Relaxed structures: P6/mmm YGa2(11-20) on P4/mmm FePt(100)

2 cells of YGa2(11-20) on 6 of FePt(100), with [1-100] along [001]; the film is strained by +2.9% and −0.5% in the plane and −0.6% along its normal. The learned potential PET-MAD placed the film on the substrate, for up to three pairs of terminations. DFT then relaxed up to 6 Å on each side of the interface, with the rest of the substrate held and the rest of the film rigid, and the same atoms of each slab alone.

The interface (30 Fe, 24 Ga, 30 Pt and 12 Y atoms), relaxed in r2SCAN+rVV10:
96
Lattice="0 7.4183 0 -8.1816 0 0 0 0 38.4" pbc="T T F"
Fe -5.454 0 6.751
Fe -2.727 0 6.751
Fe 0 0 6.751
Fe -5.454 3.709 6.751
Fe -2.727 3.709 6.751
Fe 0 3.709 6.751
Pt -6.818 1.855 8.115
Pt -4.091 1.855 8.115
Pt -1.364 1.855 8.115
Pt -6.818 5.564 8.115
Pt -4.091 5.564 8.115
Pt -1.364 5.564 8.115
Fe -5.454 0 9.478
Fe -2.727 0 9.478
Fe 0 0 9.478
Fe -5.454 3.709 9.478
Fe -2.727 3.709 9.478
Fe 0 3.709 9.478
Pt -6.818 1.855 10.842
Pt -4.091 1.855 10.842
Pt -1.364 1.855 10.842
Pt -6.818 5.564 10.842
Pt -4.091 5.564 10.842
Pt -1.364 5.564 10.842
Fe -5.454 0 12.206
Fe -2.727 0 12.206
Fe 0 0 12.206
Fe -5.454 3.709 12.206
Fe -2.727 3.709 12.206
Fe 0 3.709 12.206
Pt -6.818 1.855 13.569
Pt -4.091 1.855 13.569
Pt -1.364 1.855 13.569
Pt -6.818 5.564 13.569
Pt -4.091 5.564 13.569
Pt -1.364 5.564 13.569
Fe -8.18 0 14.925
Fe -5.455 0 14.891
Fe -2.728 0 14.889
Fe -0.001 3.709 14.892
Fe -5.423 3.709 14.968
Fe -2.758 3.709 14.969
Pt -6.818 1.844 16.275
Pt -1.364 1.842 16.275
Pt -6.818 5.574 16.275
Pt -1.364 5.577 16.275
Pt -4.091 1.78 16.359
Pt -4.091 5.638 16.36
Fe -0.004 3.709 17.518
Fe -5.585 0 17.712
Fe -2.602 0 17.709
Fe -5.33 3.709 17.725
Fe -2.849 3.709 17.727
Fe -8.177 0 17.795
Pt -6.839 2 18.989
Pt -1.344 1.993 18.989
Pt -6.839 5.418 18.989
Pt -1.344 5.425 18.989
Pt -4.092 1.644 19.176
Pt -4.092 5.774 19.176
Y -0.005 3.708 20.983
Ga -5.867 1.231 21.054
Ga -2.322 1.232 21.055
Y -4.098 3.708 21.12
Ga -5.867 6.186 21.054
Ga -2.323 6.185 21.055
Y -0.006 7.417 23.02
Ga -6.176 2.482 23.172
Ga -2.018 2.483 23.173
Ga -6.175 4.934 23.172
Ga -2.016 4.934 23.173
Y -4.096 7.418 23.254
Ga -6.157 1.23 25.234
Ga -2.035 1.23 25.234
Y -4.097 3.708 25.232
Y -0.006 3.708 25.218
Ga -6.158 6.187 25.234
Ga -2.039 6.187 25.234
Ga -6.142 2.481 27.308
Ga -2.051 2.481 27.308
Ga -6.14 4.936 27.308
Ga -2.049 4.936 27.308
Y -4.098 7.417 27.324
Y -0.007 7.417 27.324
Ga -6.149 1.257 29.415
Ga -2.058 1.257 29.415
Y -4.098 3.707 29.428
Y -0.007 3.707 29.428
Ga -6.151 6.16 29.417
Ga -2.061 6.16 29.417
Y -4.097 7.414 31.377
Y -0.006 7.414 31.377
Ga -6.14 2.406 31.671
Ga -2.049 2.406 31.671
Ga -6.146 5.001 31.669
Ga -2.055 5.001 31.669

The strained slab of P6/mmm YGa2(11-20) alone (24 Ga and 12 Y atoms), relaxed in r2SCAN+rVV10:
36
Lattice="0 7.4183 0 -8.1816 0 0 0 0 24" pbc="T T F"
Ga -5.729 1.231 6.611
Ga -2.466 1.232 6.609
Ga -6.579 6.178 6.608
Ga -1.616 6.178 6.609
Y -0.006 3.641 6.891
Y -4.097 3.757 6.891
Ga -6.194 2.438 8.841
Ga -2.002 2.438 8.84
Ga -6.087 4.974 8.836
Ga -2.103 4.974 8.836
Y -0.006 0.063 8.977
Y -4.097 7.353 8.969
Ga -6.103 1.24 10.972
Ga -2.088 1.24 10.972
Y -4.096 3.718 10.965
Y -0.005 3.694 10.965
Ga -6.181 6.17 10.97
Ga -2.015 6.17 10.97
Ga -6.141 2.478 13.046
Ga -2.05 2.478 13.046
Ga -6.139 4.934 13.047
Ga -2.048 4.934 13.047
Y -4.097 7.415 13.062
Y -0.007 7.415 13.062
Ga -6.149 1.255 15.153
Ga -2.058 1.255 15.153
Y -4.097 3.705 15.166
Y -0.006 3.705 15.166
Ga -6.151 6.158 15.156
Ga -2.06 6.158 15.156
Y -4.097 7.412 17.116
Y -0.006 7.412 17.116
Ga -6.139 2.403 17.41
Ga -2.048 2.403 17.41
Ga -6.146 4.998 17.408
Ga -2.055 4.998 17.408

The interface (30 Fe, 24 Ga, 30 Pt and 12 Y atoms), relaxed in r2SCAN+rVV10:
96
Lattice="0 7.4183 0 -8.1816 0 0 0 0 38.4" pbc="T T F"
Pt -6.818 1.855 6.765
Pt -4.091 1.855 6.765
Pt -1.364 1.855 6.765
Pt -6.818 5.564 6.765
Pt -4.091 5.564 6.765
Pt -1.364 5.564 6.765
Fe -5.454 0 8.129
Fe -2.727 0 8.129
Fe 0 0 8.129
Fe -5.454 3.709 8.129
Fe -2.727 3.709 8.129
Fe 0 3.709 8.129
Pt -6.818 1.855 9.492
Pt -4.091 1.855 9.492
Pt -1.364 1.855 9.492
Pt -6.818 5.564 9.492
Pt -4.091 5.564 9.492
Pt -1.364 5.564 9.492
Fe -5.454 0 10.856
Fe -2.727 0 10.856
Fe 0 0 10.856
Fe -5.454 3.709 10.856
Fe -2.727 3.709 10.856
Fe 0 3.709 10.856
Pt -6.818 1.855 12.22
Pt -4.091 1.855 12.22
Pt -1.364 1.855 12.22
Pt -6.818 5.564 12.22
Pt -4.091 5.564 12.22
Pt -1.364 5.564 12.22
Fe -5.454 0 13.583
Fe -2.727 0 13.583
Fe 0 0 13.583
Fe -5.454 3.709 13.583
Fe -2.727 3.709 13.583
Fe 0 3.709 13.583
Pt -6.818 1.853 14.92
Pt -4.092 1.856 14.922
Pt -1.362 1.855 14.921
Pt -6.818 5.566 14.943
Pt -4.09 5.562 14.962
Pt -1.364 5.563 14.962
Fe -8.173 3.744 16.281
Fe -5.464 3.744 16.279
Fe -2.725 3.743 16.299
Fe -5.451 7.393 16.271
Fe -2.729 7.396 16.298
Fe 0 7.393 16.269
Pt -6.817 1.853 17.622
Pt -4.095 1.874 17.612
Pt -1.357 1.868 17.611
Pt -6.817 5.582 17.737
Pt -4.085 5.575 17.797
Pt -1.368 5.579 17.796
Fe -5.446 0.077 18.81
Fe -0.003 0.076 18.807
Fe -2.72 3.643 18.847
Fe -8.147 3.656 18.821
Fe -5.49 3.655 18.82
Fe -2.732 0.105 18.892
Ga -4.428 0.593 20.946
Ga -1.02 0.594 20.944
Ga -4.342 3.078 20.913
Ga -1.104 3.078 20.916
Y -6.812 5.582 20.941
Y -2.721 5.562 21.056
Y -6.811 1.851 22.757
Ga -4.847 4.315 23.007
Ga -0.596 4.316 23.007
Ga -4.804 6.778 23.039
Ga -0.634 6.779 23.036
Y -2.722 1.825 23.186
Ga -4.811 0.625 25.094
Ga -0.634 0.625 25.093
Ga -4.766 3.083 25.087
Ga -0.674 3.083 25.086
Y -6.812 5.559 25.095
Y -2.72 5.561 25.104
Y -6.812 1.852 27.18
Y -2.722 1.852 27.18
Ga -4.765 4.334 27.163
Ga -0.675 4.334 27.163
Ga -4.763 6.789 27.164
Ga -0.672 6.789 27.164
Ga -4.775 0.595 29.273
Ga -0.684 0.595 29.273
Ga -4.773 3.11 29.27
Ga -0.682 3.11 29.27
Y -6.812 5.56 29.284
Y -2.721 5.56 29.284
Y -6.812 1.849 31.233
Y -2.721 1.849 31.233
Ga -4.763 4.259 31.527
Ga -0.672 4.259 31.527
Ga -4.77 6.854 31.525
Ga -0.679 6.854 31.525
